Relaxed structures: amorphous SiO2/HfO2 with an oxide layer of 75% Mg and 25% Te

Each slab has the added oxide between SiO2 below and HfO2 above. Learned potentials melted, quenched and relaxed it. DFT then relaxed only its middle, for up to 12 steps.

A slab (Hf24Mg6O106Si24Te2), relaxed in r2SCAN:
162
Lattice="10.5 0 0 0 10.5 0 0 0 28" pbc="T T F"
O 3.771 7.743 5.007
O 9.585 5.311 5.111
O 9.465 2.635 5.234
O 9.933 0.17 5.285
O 1.26 6.575 5.284
O 5.697 9.625 5.288
O 1.648 9.165 5.385
O 7.476 1.032 5.648
Si 2.315 7.725 5.704
O 9.752 8.157 5.664
Si 10.224 6.617 5.849
O 6.062 6.858 5.778
Si 5.131 8.196 5.794
Si 9.016 1.282 6.002
O 4.958 1.707 5.984
Si 9.757 3.975 6.039
Si 0.182 9.459 6.001
Si 6.038 0.501 6.111
O 5.662 4.224 6.353
O 0.708 3.971 6.756
Si 4.71 3.021 6.922
O 3.136 3.356 6.95
Si 5.891 5.716 6.952
O 8.655 4.036 7.228
O 2.402 7.455 7.314
O 9.818 6.382 7.42
O 4.741 8.423 7.365
O 9.345 1.273 7.622
O 0.458 9.829 7.577
O 6.136 0.165 7.67
Si 1.774 3.389 7.821
O 4.539 5.926 7.844
O 7.151 5.95 7.941
Si 8.667 5.42 8.061
Si 3.788 7.325 8.12
O 1.317 1.88 8.252
Si 0.189 0.711 8.411
O 5.104 2.772 8.467
O 1.901 4.284 9.114
Si 6.576 0.282 9.236
O 7.326 1.769 9.434
O 9.03 5.197 9.614
O 3.507 7.567 9.695
Si 5.844 2.366 9.827
O 10.291 0.507 9.91
O 5.248 0.848 10.116
O 7.301 9.66 10.147
Si 2.013 4.145 10.712
O 5.95 3.45 11.024
O 3.172 5.271 10.96
Si 9.548 5.025 11.12
Si 3.063 6.934 11.132
O 2.429 2.688 11.266
O 0.537 4.426 11.263
O 10.138 8.817 11.299
Si 10.33 10.381 11.369
O 1.557 7.227 11.561
O 8.618 3.863 11.833
O 9.551 6.388 11.942
O 1.184 0.421 12.042
O 9.024 0.499 12.178
Te 7.158 10.165 12.185
Si 7.007 3.717 12.329
Mg 4.697 5.196 12.345
O 4.142 7.16 12.292
Si 0.111 7.588 12.255
Si 1.964 1.773 12.543
O 7.46 8.434 12.72
O 6.473 5.039 12.958
Mg 9.273 2.304 13.098
O 7.19 2.396 13.224
O 3.281 1.263 13.316
O 0.832 2.512 13.468
O 3.376 4.428 13.461
O 0.151 7.959 13.777
Mg 4.014 7.754 14.152
O 2.93 9.313 14.431
O 7.406 10.373 14.355
Si 3.335 0.361 14.688
Si 3.217 4.929 14.93
O 9.23 2.219 15.047
O 5.703 7.964 15.02
Te 7.437 8.549 15.017
Mg 7.246 1.747 15.098
O 2.608 6.481 15.146
Mg 1.365 8.273 15.179
O 4.808 0.549 15.36
O 2.022 0.944 15.558
Hf 0.587 2.527 15.578
O 2.09 4.076 15.801
O 4.619 4.842 15.78
O 7.163 9.436 16.831
O 0.735 9.123 16.899
O 10.379 3.973 17.044
O 7.049 1.508 17.1
O 7.264 4.242 17.188
O 0.098 6.584 17.187
O 7.308 6.755 17.196
O 3.617 9.434 17.246
O 0.171 1.358 17.282
Hf 5.312 0.228 17.371
Hf 1.836 5.578 17.361
Hf 5.574 5.554 17.367
O 3.64 1.48 17.473
O 3.666 6.506 17.531
Hf 1.953 0.133 17.623
Mg 8.773 0.32 17.572
Hf 8.9 5.383 17.675
O 1.991 3.994 18.603
O 5.224 4.017 18.633
Hf 7.128 2.819 18.7
Hf 0.218 8.123 18.682
Hf 7.246 8.155 18.711
O 9.001 9.233 18.715
Hf 0.059 2.78 18.789
Hf 3.715 8.095 18.788
O 5.52 9.269 18.847
Hf 3.628 2.816 18.865
O 8.905 4.04 19.142
O 5.479 1.504 19.206
O 8.846 1.546 19.168
O 1.81 6.708 19.174
O 8.931 6.732 19.227
O 5.539 6.755 19.182
O 1.913 9.264 19.156
O 1.821 1.515 19.263
O 0.156 2.649 20.877
O 3.662 2.648 20.871
O 7.16 2.649 20.874
O 0.161 7.899 20.887
O 3.663 7.9 20.887
O 7.164 7.903 20.888
O 0.16 0.122 21.074
O 3.661 0.12 21.073
O 7.161 0.121 21.081
O 0.162 5.374 21.075
O 3.662 5.374 21.07
O 7.161 5.376 21.075
Hf 1.911 1.238 21.357
Hf 5.41 1.236 21.359
Hf 8.91 1.239 21.363
Hf 1.912 6.491 21.368
Hf 5.411 6.491 21.367
Hf 8.912 6.492 21.369
Hf 0.16 3.902 22.461
Hf 3.661 3.901 22.455
Hf 7.159 3.9 22.459
Hf 0.161 9.156 22.47
Hf 3.66 9.155 22.47
Hf 7.161 9.153 22.474
O 1.912 2.609 22.826
O 5.409 2.607 22.828
O 8.907 2.609 22.834
O 1.911 7.861 22.841
O 5.412 7.859 22.843
O 8.914 7.861 22.844
O 1.912 5.049 22.889
O 5.408 5.048 22.888
O 8.91 5.049 22.889
O 1.91 10.305 22.891
O 5.407 10.302 22.895
O 8.912 10.304 22.895

A slab (Hf24Mg6O106Si24Te2), relaxed in r2SCAN:
162
Lattice="10.5 0 0 0 10.5 0 0 0 29" pbc="T T F"
O 0.125 0.099 5.417
O 0.422 7.996 5.474
O 2.744 9.601 5.624
O 8.546 9.056 5.721
O 8.246 1.367 5.841
Si 1.164 9.407 5.883
O 7.656 3.997 6.026
O 8.871 6.288 5.984
Si 9.131 0.048 6.123
Si 9.46 7.758 6.204
O 4.395 0.877 6.574
O 6.388 6.367 6.561
O 4.925 8.612 6.638
Si 7.792 2.586 6.831
Si 7.702 5.45 6.76
Si 3.871 9.848 6.809
O 3.899 6.18 7.281
Si 5.206 7.167 7.322
O 3.931 3.467 7.385
O 6.352 2.299 7.484
O 1.158 9.436 7.494
Si 4.771 2.083 7.617
O 9.624 7.905 7.84
O 9.299 10.493 7.753
O 8.867 2.793 8.042
Si 3.706 4.853 8.217
Si 10.282 9.322 8.3
O 7.91 5.144 8.366
O 3.472 9.816 8.396
O 2.251 5.004 8.915
O 5.641 7.363 8.886
O 4.45 1.598 9.13
Si 8.786 3.986 9.153
O 4.873 4.914 9.381
O 10.268 4.548 9.552
Si 4.122 0.099 9.664
O 10.076 9.322 9.91
Si 1.295 4.374 10.106
Si 5.333 6.328 10.084
O 7.969 3.53 10.434
O 5.437 10.108 10.453
O 1.311 2.856 10.697
O 2.987 0.031 10.871
O 4.007 6.826 10.884
O 6.641 6.26 10.995
Si 9.666 9.973 11.338
O 0.015 0.801 11.359
O 1.921 5.116 11.414
O 9.343 6.693 11.37
O 1.533 7.598 11.392
Mg 6.541 0.741 11.626
Si 2.683 6.497 11.765
Si 0.499 2.202 11.971
O 8.171 10.22 11.951
Si 8.118 3.467 12.057
Si 7.871 6.388 12.053
Si 0.113 7.333 12.204
O 9.64 3.014 12.365
Te 3.909 9.732 12.358
O 6.892 2.502 12.457
O 10.128 8.908 12.526
O 7.918 4.918 12.75
O 4.861 0.772 12.894
O 7.588 7.585 13.074
O 1.34 1.933 13.307
O 3.203 6.594 13.295
Mg 5.161 2.75 13.461
O 0.431 6.596 13.538
O 2.456 9.853 13.509
Hf 8.368 9.13 14.007
O 4.581 4.454 14.209
Si 3.945 5.869 14.595
O 9.639 0.256 14.804
Hf 1.493 0.582 14.789
O 5.112 6.961 15.037
Mg 1.333 7.357 15.03
O 6.023 2.005 15.069
O 9.443 8.059 15.223
O 6.78 9.152 15.236
O 3.017 1.458 15.75
O 2.763 5.96 15.723
O 8.447 2.41 15.845
Si 5.6 8.21 15.932
Te 6.914 3.572 15.967
O 1.573 9.277 15.962
Si 9.463 1.186 16.137
O 8.158 5.793 16.13
O 4.432 9.36 16.115
Hf 4.904 0.829 16.276
O 0.506 1.699 16.35
Si 9.328 6.853 16.289
O 0.364 6.354 16.507
O 5.553 3.03 17.294
O 6.15 7.72 17.398
O 8.955 0.414 17.497
O 3.472 7.414 17.748
O 8.823 7.59 17.729
O 6.257 0.424 17.793
O 2.83 3.956 17.782
Hf 2.047 5.896 17.756
Hf 2.423 9.209 17.764
O 3.628 0.582 17.938
Hf 2.037 2.055 17.93
O 7.915 3.89 17.914
Mg 7.3 5.971 17.97
Mg 7.453 9.218 18.134
Mg 7.022 2.166 18.508
O 1.181 0.153 18.609
O 1.153 7.857 18.61
O 0.289 2.53 18.865
O 0.355 5.403 18.96
O 5.655 5.549 19.014
Hf 9.89 0.583 19.32
Hf 4.423 3.876 19.256
Hf 9.45 3.987 19.292
Hf 4.754 7.37 19.293
Hf 9.934 7.31 19.375
Hf 4.933 0.242 19.481
O 6 9.025 19.617
O 5.564 2.214 19.745
O 3.199 5.718 19.734
O 3.421 9.198 19.736
O 8.919 9.253 19.706
O 8.492 2.1 19.82
O 2.986 2.318 19.765
O 8.459 5.799 19.784
O 4.4 0.454 21.422
O 9.652 0.455 21.433
O 4.4 3.961 21.427
O 9.651 3.958 21.434
O 4.399 7.454 21.424
O 9.652 7.452 21.433
O 1.873 0.454 21.62
O 7.125 0.455 21.623
O 1.87 3.958 21.614
O 7.126 3.956 21.624
O 1.87 7.451 21.62
O 7.124 7.455 21.626
Hf 2.989 2.207 21.901
Hf 8.242 2.205 21.914
Hf 2.99 5.705 21.906
Hf 8.242 5.707 21.918
Hf 2.988 9.203 21.904
Hf 8.24 9.205 21.916
Hf 0.407 0.453 23.015
Hf 5.65 0.454 23.008
Hf 0.408 3.954 23.015
Hf 5.654 3.955 23.011
Hf 0.405 7.452 23.018
Hf 5.65 7.455 23.012
O 1.555 2.207 23.431
O 4.357 2.206 23.376
O 6.799 2.205 23.435
O 9.612 2.205 23.388
O 1.554 5.7 23.438
O 4.356 5.714 23.385
O 6.798 5.703 23.439
O 9.609 5.711 23.394
O 1.555 9.202 23.437
O 4.357 9.206 23.377
O 6.799 9.206 23.439
O 9.613 9.207 23.387

A slab (Hf24Mg6O106Si24Te2), relaxed in r2SCAN:
162
Lattice="10.5 0 0 0 10.5 0 0 0 28" pbc="T T F"
O 7.008 1.477 5.034
O 7.602 4.289 5.067
O 7.91 9.407 5.119
O 3.692 1.853 5.234
O 3.615 4.779 5.334
O 8.846 6.849 5.292
O 2.352 7.379 5.41
O 5.194 10.15 5.438
O 0.074 8.82 5.642
O 2.514 9.981 5.736
Si 6.789 10.482 5.678
Si 7.038 2.917 5.803
Si 9.007 8.393 5.845
Si 7.943 5.652 5.939
Si 3.836 0.393 5.988
Si 3.943 3.288 5.988
Si 1.629 8.667 6.13
Si 2.973 6.073 6.157
O 5.534 3.272 6.344
O 6.534 6.389 6.251
O 1.665 5.462 6.908
O 8.116 2.613 6.97
O 2.869 3.189 7.218
O 4.109 6.675 7.163
O 8.678 5.124 7.303
O 6.96 10.434 7.299
O 8.649 8.45 7.443
O 0.127 3.354 7.522
O 3.984 0.674 7.593
Si 5.672 6.67 7.583
Si 1.584 4.051 7.686
Si 9.042 3.619 7.817
O 1.655 8.47 7.756
Si 7.398 9.168 8.219
O 6.181 8.06 8.278
O 5.913 5.393 8.551
Si 3.914 0.429 9.197
O 1.909 4.397 9.216
Si 1.927 8.723 9.338
O 8.73 3.434 9.397
O 2.461 10.253 9.524
O 7.633 9.652 9.744
O 4.175 1.881 9.87
O 3.073 7.733 9.873
O 5.047 9.971 9.889
Si 5.754 5.246 10.125
O 0.556 8.436 10.272
O 6.115 3.711 10.368
O 4.263 5.526 10.632
Si 6.439 10.196 10.723
Si 1.557 4.564 10.752
O 6.704 6.347 10.822
Si 5.362 2.392 10.866
Si 9.155 3.697 10.932
O 10.461 4.659 10.872
O 6.54 1.294 10.96
Si 3.397 6.79 11.164
O 1.962 6 11.404
O 2.164 3.326 11.565
O 9.469 2.398 11.836
O 8.838 7.269 11.806
O 8.231 4.617 11.909
Te 0.129 7.774 12.034
Si 7.657 6.12 12.11
O 6.538 9.525 12.194
O 4.692 2.752 12.274
O 3.904 7.527 12.444
O 10.195 9.53 12.582
Si 3.199 3.029 12.79
O 6.812 6.133 13.467
O 2.637 1.766 13.569
Te 10.209 3.123 13.622
O 3.182 4.312 13.744
Mg 5.177 7.207 13.85
Si 6.605 9.984 13.783
O 0.022 1.236 13.99
Si 9.807 10.242 14.006
O 8.221 10.254 14.17
O 5.94 0.845 14.262
O 8.572 3.102 14.482
O 9.245 6.053 14.717
O 5.959 8.813 14.69
Mg 7.666 4.886 14.902
O 1.308 6.652 14.955
O 3.023 9.917 15.142
Hf 1.985 1.004 15.233
O 0.152 9.668 15.246
Mg 7.217 1.882 15.348
O 3.965 6.553 15.296
O 0.821 3.263 15.426
Hf 2.53 5.149 15.367
Mg 2.604 8.092 15.534
O 6.323 3.73 15.886
Mg 4.916 10.033 16.023
Hf 10.197 6.485 16.292
O 3.314 1.692 16.688
O 5.998 1.118 16.922
O 8.698 1.455 16.901
O 9.043 4.677 16.938
O 0.803 1.062 17.001
O 3.787 4.594 16.982
O 9.035 8.129 16.969
O 4.045 8.432 17.081
Hf 5.082 2.897 17.179
O 1.217 5.254 17.175
Mg 4.749 6.568 17.177
O 1.21 8.092 17.198
Hf 10.175 2.91 17.25
Hf 10.399 9.702 17.389
O 6.576 6.404 17.973
O 6.617 9.686 18.412
Hf 7.443 1.029 18.454
Hf 2.384 1.237 18.543
Hf 7.795 4.745 18.541
Hf 7.71 8.075 18.505
O 1.22 2.992 18.596
O 6.508 3.074 18.599
Hf 2.507 4.613 18.577
Hf 2.744 8.488 18.552
O 1.293 9.992 18.825
O 3.482 6.493 18.934
O 9.063 10.013 18.929
O 3.767 2.952 18.994
O 9.066 3.065 19.003
O 3.758 10.207 19.039
O 8.973 6.419 19.073
O 7.829 4.747 20.648
O 2.58 4.758 20.648
O 7.829 1.246 20.654
O 2.58 1.264 20.654
O 7.829 8.25 20.652
O 2.579 8.266 20.651
O 5.109 1.255 20.847
O 10.359 1.257 20.85
O 5.109 4.754 20.844
O 10.359 4.754 20.85
O 5.109 8.258 20.846
O 10.357 8.259 20.851
Hf 3.993 3.005 21.133
Hf 9.245 3.004 21.135
Hf 3.997 6.506 21.129
Hf 9.247 6.503 21.135
Hf 3.992 10.007 21.136
Hf 9.243 10.006 21.138
Hf 6.578 1.25 22.238
Hf 1.329 1.259 22.241
Hf 6.582 4.749 22.234
Hf 1.334 4.757 22.236
Hf 1.331 8.26 22.238
Hf 6.58 8.25 22.237
O 2.627 3.013 22.609
O 7.874 2.998 22.606
O 2.63 6.51 22.602
O 7.878 6.494 22.607
O 2.625 10.011 22.611
O 7.874 9.995 22.612
O 0.184 3.009 22.666
O 5.433 3.003 22.661
O 0.189 6.509 22.661
O 5.436 6.503 22.658
O 0.182 10.011 22.667
O 5.431 10.003 22.664

A slab (Hf24Mg6O106Si24Te2), relaxed in r2SCAN:
162
Lattice="10.5 0 0 0 10.5 0 0 0 29" pbc="T T F"
O 0.666 5.363 5.407
O 9.705 2.914 5.489
O 4.953 0.424 5.847
O 2.442 7.147 5.776
O 10.183 0.298 5.916
O 7.594 1.298 5.927
O 0.193 8.203 6.013
O 2.316 9.972 6.013
Si 10.303 4.247 6.222
Si 0.956 6.766 6.23
Si 9.18 1.547 6.265
O 4.221 5.457 6.255
O 5.508 2.968 6.382
Si 6.073 1.426 6.529
O 6.653 5.391 6.52
O 4.506 8.368 6.475
Si 0.749 9.684 6.479
Si 3.874 9.891 6.55
O 9.153 5.271 6.681
Si 3.725 6.947 6.712
Si 5.353 4.503 6.899
O 0.578 3.699 7.543
Si 7.882 5.614 7.526
O 0.909 6.389 7.829
O 9.308 1.839 7.864
O 6.154 0.969 8.095
O 0.769 9.697 8.112
O 3.804 10.355 8.114
O 7.91 7.113 8.176
O 3.369 6.848 8.309
O 5.13 4.514 8.521
Si 10.492 2.656 8.639
O 7.689 4.542 8.747
O 1.204 1.643 9.017
Si 2.011 6.292 9.015
Si 4.909 0.551 9.064
O 3.965 1.966 9.356
O 2.354 4.286 9.385
Si 8.568 7.602 9.575
O 9.651 8.77 9.605
Si 2.525 2.651 9.67
Si 6.319 4.423 9.662
Si 0.538 9.628 9.711
O 9.886 3.295 10.018
O 9.332 6.259 10.116
O 5.193 10.184 10.319
O 1.912 9.076 10.44
O 1.472 6.557 10.454
O 7.319 8.028 10.498
O 6.307 3.086 10.612
Mg 3.859 8.927 10.609
O 6.187 5.681 10.69
O 0.129 0.288 10.813
O 2.159 2.194 11.24
Si 0.014 6.365 11.21
Si 6.547 7.032 11.527
Si 9.708 3.586 11.613
Si 0.917 1.308 11.809
O 5.04 7.738 11.841
O 0.012 4.955 12.01
O 10.306 7.707 12.028
Si 6.737 3.031 12.204
O 8.194 3.791 12.156
O 10.346 2.343 12.434
Mg 1.503 8.607 12.39
O 7.437 6.961 12.852
O 1.507 0.334 13.023
O 5.595 3.865 13.044
O 2.307 6.924 13.025
O 3.539 9.496 13.039
O 6.049 9.816 13.005
O 6.952 1.68 13.059
Mg 8.923 8.235 13.3
Si 5.002 8.655 13.252
O 8.54 10.043 13.696
Si 7.119 0.212 13.831
Si 2.925 0.306 13.909
O 3.715 1.692 14.028
Te 1.565 6.212 14.541
O 0.08 7.88 14.538
Hf 4.493 3.453 14.604
O 5.166 7.822 14.554
O 3.265 4.928 14.936
Te 7.536 5.247 15.048
O 6.512 0.241 15.38
O 2.526 10.287 15.379
O 6.16 3.89 15.7
O 9.243 4.938 15.744
O 2.359 7.47 15.709
Hf 0.887 9.194 15.768
Mg 4.27 7.192 16.045
O 9.997 10.465 16.185
O 6.919 6.169 16.547
Hf 6.224 9.964 17.187
O 4.565 8.594 17.429
O 4.222 3.399 17.477
O 4.314 5.922 17.537
O 0.98 6.039 17.529
O 7.864 8.705 17.539
O 0.968 3.519 17.593
O 7.928 3.777 17.733
O 0.903 8.937 17.736
Hf 5.984 4.581 17.806
Hf 9.863 4.693 17.757
Hf 2.583 4.765 17.987
Hf 9.398 10.113 18.012
O 4.88 0.611 18.069
O 7.571 0.703 18.1
Mg 3.116 9.985 18.1
O 2.466 1.109 18.88
O 9.464 6.324 18.923
O 9.815 1.196 19.063
Hf 4.124 2.119 19.112
Hf 0.93 7.418 19.097
Hf 4.432 7.392 19.138
Mg 0.943 2.279 19.241
Hf 8.097 2.354 19.157
O 6.262 6.119 19.152
Hf 7.798 7.477 19.16
O 2.634 6.244 19.393
O 6.09 3.25 19.473
O 2.703 3.608 19.628
O 9.664 3.656 19.596
O 2.769 8.706 19.568
O 6.115 8.705 19.606
O 9.601 8.761 19.607
O 4.401 2.331 21.249
O 7.9 2.335 21.249
O 0.907 7.584 21.236
O 4.401 7.582 21.247
O 7.9 7.584 21.24
O 0.898 2.333 21.254
O 0.906 4.858 21.438
O 4.404 4.858 21.439
O 7.904 4.862 21.437
O 0.904 10.113 21.433
O 4.405 10.109 21.446
O 7.902 10.112 21.44
Hf 2.654 3.743 21.733
Hf 6.154 3.744 21.728
Hf 9.653 3.746 21.733
Hf 2.653 8.995 21.725
Hf 6.154 8.996 21.73
Hf 9.653 8.999 21.719
Hf 0.903 1.078 22.834
Hf 4.404 1.081 22.835
Hf 7.904 1.083 22.833
Hf 0.906 6.335 22.822
Hf 4.405 6.329 22.829
Hf 7.905 6.334 22.825
O 2.653 2.375 23.209
O 6.151 2.376 23.204
O 9.647 2.379 23.211
O 2.648 7.627 23.2
O 6.157 7.624 23.202
O 9.655 7.63 23.19
O 2.656 5.185 23.254
O 6.155 5.183 23.253
O 9.655 5.189 23.252
O 2.65 10.433 23.253
O 6.156 10.433 23.261
O 9.656 10.435 23.25

A slab (Hf24Mg6O106Si24Te2), relaxed in r2SCAN:
162
Lattice="10.5 0 0 0 10.5 0 0 0 29" pbc="T T F"
O 9.567 7.525 5.331
O 6.724 8.22 5.309
O 1.742 6.793 5.786
O 4.538 7.1 5.83
Si 8.147 7.855 6.099
Si 5.357 8.448 6.248
Si 0.199 6.823 6.309
O 7.968 3.675 6.479
O 10.166 5.298 6.558
Si 3.17 6.574 6.559
O 4.016 9.436 6.59
O 6.979 1.038 6.771
O 5.403 3.307 6.759
O 3.407 5.007 6.81
O 7.877 6.436 6.943
O 8.493 9.266 6.881
Si 6.842 2.643 7.107
Si 8.683 5.002 7.165
O 6.141 8.973 7.605
Si 7.304 10.127 7.592
Si 4.506 4.257 7.726
O 0.11 7.643 7.711
O 3.148 7.397 7.963
Si 3.329 9.028 8.038
O 1.824 9.548 8.288
O 5.345 5.358 8.639
O 6.963 2.756 8.717
O 3.683 3.305 8.737
O 8.854 4.557 8.738
Si 0.592 8.653 8.875
O 7.638 0.006 9.119
O 9.391 1.949 9.364
O 4.172 9.455 9.354
O 10.077 9.801 9.358
Si 8.355 3.192 9.47
Si 9.03 0.412 9.798
O 1.889 5.134 9.985
O 0.965 7.643 10.097
Si 3.083 4.003 10.151
Si 5.436 5.735 10.218
O 4.76 7.172 10.493
O 6.991 5.823 10.686
Si 4.528 8.734 10.764
O 4.41 4.657 10.899
Si 0.973 6.206 10.879
O 2.466 2.835 11.044
O 8.23 3.619 11.024
O 9.861 5.756 11.032
O 8.859 0.364 11.398
Si 8.354 5.209 11.393
O 5.735 9.253 11.711
O 3.227 8.885 11.753
O 0.804 9.875 11.866
O 0.313 1.89 12.267
O 1.647 6.31 12.348
Si 10.143 0.431 12.36
Si 1.867 2.356 12.466
Si 2.265 9.914 12.575
O 2.716 0.952 12.722
O 7.663 7.926 12.868
O 8.142 5.368 13
Si 6.185 8.582 13.151
Mg 3.107 7.313 13.442
O 1.935 3.448 13.632
Si 8.342 6.782 13.848
O 5.09 7.497 13.784
O 9.773 10.314 13.808
Mg 0.956 5.252 13.999
O 2.143 9.138 13.997
O 9.934 6.882 14.055
Mg 0.245 8.575 14.333
O 9.102 2.69 14.438
O 6.25 9.597 14.401
Te 7.328 3.207 14.586
O 2.282 6.548 15.035
O 7.49 6.873 15.197
O 3.71 0.997 15.378
Mg 2.577 2.637 15.402
O 0.975 1.364 15.508
O 6.785 1.701 15.556
Te 9.735 0.755 15.66
Mg 2.343 10.167 15.835
Hf 5.416 0.299 15.884
O 3.968 3.837 15.993
Hf 5.839 7.687 15.967
O 7.437 4.269 16.107
O 0.691 4.903 16.108
O 0.2 9.483 16.053
Si 1.654 6.181 16.449
O 4.303 8.985 16.383
O 6.937 9.222 16.968
O 5.544 6.326 17.402
O 1.182 7.444 17.373
O 2.082 2.78 17.673
O 9.289 2.867 17.741
O 2.455 5.498 17.748
O 9.563 0.315 17.798
Hf 3.842 3.959 17.848
O 5.322 0.636 17.87
O 2.16 10.286 17.916
O 9.292 5.409 17.961
Hf 0.416 3.978 18.07
Hf 7.658 4.097 18.083
Hf 0.362 9.278 18.181
O 5.748 3.495 18.274
Mg 4.066 9.537 18.351
O 8.86 8.379 18.53
Si 7.439 9.224 18.528
O 3.768 7.826 19.222
O 6.386 8.317 19.32
Hf 2.204 1.343 19.361
Hf 9.277 1.49 19.395
Hf 5.465 6.599 19.382
Hf 2.186 6.713 19.438
Hf 5.613 1.737 19.459
O 3.792 2.608 19.53
Hf 9.348 6.64 19.468
O 7.564 0.008 19.583
O 0.491 2.587 19.629
O 7.572 2.606 19.605
O 7.398 5.561 19.719
O 0.528 7.863 19.742
O 0.515 5.272 19.786
O 3.884 5.32 19.844
O 0.427 0.036 19.895
O 3.905 0.138 19.967
O 2.173 1.203 21.529
O 5.685 1.204 21.526
O 9.178 1.21 21.526
O 2.181 6.452 21.521
O 5.676 6.455 21.523
O 9.177 6.457 21.52
O 2.179 3.923 21.717
O 5.678 3.925 21.713
O 9.178 3.93 21.721
O 2.176 9.175 21.718
O 5.677 9.177 21.722
O 9.177 9.18 21.717
Hf 0.429 5.042 22.004
Hf 3.928 5.041 22.004
Hf 7.427 5.043 22.003
Hf 0.427 10.295 22.01
Hf 3.927 10.289 22.009
Hf 7.427 10.295 22.011
Hf 2.177 2.456 23.112
Hf 5.679 2.458 23.108
Hf 9.178 2.457 23.112
Hf 2.176 7.703 23.107
Hf 5.676 7.704 23.11
Hf 9.176 7.707 23.105
O 0.425 1.161 23.487
O 3.93 1.16 23.478
O 7.431 1.163 23.486
O 0.429 3.604 23.535
O 3.928 3.602 23.534
O 7.425 3.606 23.533
O 0.43 6.411 23.475
O 3.928 6.408 23.479
O 7.426 6.412 23.478
O 0.425 8.852 23.534
O 3.924 8.851 23.537
O 7.427 8.853 23.536

A slab (Hf24Mg6O106Si24Te2), relaxed in r2SCAN:
162
Lattice="10.5 0 0 0 10.5 0 0 0 29" pbc="T T F"
O 8.241 4.316 5.387
O 5.349 4.508 5.52
O 0.232 5.026 5.506
O 10.277 2.437 5.909
O 2.716 5.594 5.92
O 0.695 7.567 5.977
Si 9.689 3.949 6.093
Si 6.854 4.629 6.202
O 0.072 10.287 6.155
O 8.18 1.117 6.349
Si 1.188 6.043 6.324
O 2.595 9.152 6.336
Si 3.985 4.705 6.445
O 5.634 1.477 6.569
Si 0.996 9.025 6.644
Si 9.772 1.103 6.707
O 3.477 3.138 6.684
O 6.851 6.189 6.712
O 5.046 8.304 7.148
Si 7.044 1.832 7.264
Si 4.295 1.884 7.381
O 6.988 3.467 7.353
Si 3.743 9.258 7.485
O 3.729 0.395 7.698
O 9.613 4.097 7.72
O 4.532 5.652 7.696
Si 5.669 6.847 7.651
O 0.929 5.877 7.935
O 0.747 9.041 8.254
O 9.845 1.242 8.358
O 7.288 1.22 8.76
O 4.702 2.615 8.766
Si 10.188 5.199 8.758
O 3.22 8.6 8.878
O 8.946 6.193 9.043
O 6.398 7.083 9.076
Si 8.735 1.432 9.521
Si 1.677 8.365 9.477
Si 7.869 7.132 9.782
O 8.613 8.568 9.874
O 3.064 4.406 10.02
O 0.404 4.72 10.116
O 1.871 6.887 10.139
Si 3.986 3.077 10.164
O 8.76 2.861 10.312
O 0.737 9.097 10.625
O 9.16 0.392 10.679
Si 1.857 5.324 10.686
O 3.096 1.846 10.792
Si 9.645 9.367 10.855
O 5.252 3.32 11.165
O 7.612 6.708 11.322
Si 8.658 2.96 11.939
O 2.877 9.96 12.083
Si 3.179 1.065 12.23
O 7.349 2.057 12.305
O 1.792 5.193 12.257
Si 5.778 2.453 12.425
O 9.407 9.001 12.419
O 8.41 4.518 12.458
O 4.779 1.191 12.656
O 10.045 2.697 12.728
Si 8.148 6.1 12.699
O 3.793 7.539 12.723
Si 2.755 8.726 13.127
Mg 0.248 4.679 13.203
O 9.699 6.552 13.184
O 2.163 1.625 13.324
O 1.251 8.264 13.495
Si 10.118 8.142 13.606
O 5.728 3.406 13.711
O 7.172 6.513 13.897
Te 5.35 8.052 13.971
Hf 0.546 2.036 14.506
O 3.59 9.153 14.542
O 4.772 6.183 14.724
O 0.541 3.894 15.006
O 9.592 8.526 15.043
O 9.3 1.302 15.3
Si 5.525 3.175 15.284
O 3.94 3.651 15.496
Te 3.342 5.424 15.696
O 5.971 1.736 15.839
Mg 6.665 6.237 15.761
O 5.945 8.12 15.801
O 1.529 0.981 15.984
O 6.54 4.271 15.977
Mg 8.845 10.017 16.012
Mg 3.118 10.253 16.12
Mg 8.237 2.651 16.169
O 4.293 5.685 17.337
O 7.371 10.137 17.442
O 4.584 10.116 17.542
O 9.844 2.869 17.631
O 1.841 6.359 17.626
O 2.072 9.457 17.584
O 6.914 6.328 17.716
O 10.006 9.857 17.699
O 7.259 2.81 17.849
O 1.862 3.006 17.768
O 9.827 6.346 17.824
Mg 6.069 8.396 17.826
Hf 0.767 1.187 17.856
O 4.725 2.853 17.942
Hf 5.964 1.114 18.01
Hf 0.66 4.625 18.124
Hf 0.693 8.051 18.148
Hf 6.053 4.497 18.172
O 2.205 1.013 19.242
Hf 3.301 6.358 19.245
Hf 8.396 6.485 19.248
Hf 3.38 9.751 19.21
Hf 8.559 9.916 19.232
Hf 3.263 2.841 19.273
Hf 8.629 2.801 19.344
O 7.429 8.253 19.33
O 4.647 8.029 19.423
O 2.16 4.671 19.54
O 7.398 1.069 19.575
O 7.491 4.623 19.572
O 2.09 8.013 19.619
O 4.695 1.004 19.723
O 9.988 1.147 19.661
O 10.012 4.481 19.733
O 4.718 4.726 19.724
O 9.923 8.141 19.726
O 8.816 2.845 21.377
O 3.567 2.851 21.377
O 3.566 6.346 21.377
O 8.815 6.349 21.377
O 3.565 9.845 21.375
O 8.815 9.847 21.378
O 0.846 2.846 21.573
O 6.095 2.846 21.575
O 0.844 6.342 21.574
O 6.095 6.348 21.572
O 0.842 9.845 21.573
O 6.096 9.847 21.574
Hf 4.983 1.096 21.858
Hf 10.231 1.096 21.859
Hf 4.981 4.597 21.86
Hf 10.231 4.594 21.86
Hf 4.981 8.098 21.859
Hf 10.23 8.093 21.859
Hf 2.319 2.845 22.963
Hf 7.568 2.846 22.964
Hf 2.318 6.343 22.963
Hf 7.567 6.347 22.962
Hf 2.317 9.844 22.96
Hf 7.569 9.846 22.964
O 3.615 1.098 23.328
O 8.866 1.099 23.335
O 3.615 4.599 23.335
O 8.862 4.597 23.332
O 3.616 8.096 23.334
O 8.866 8.096 23.335
O 1.174 1.096 23.386
O 6.423 1.096 23.389
O 1.172 4.594 23.39
O 6.421 4.598 23.387
O 1.174 8.094 23.384
O 6.424 8.099 23.386
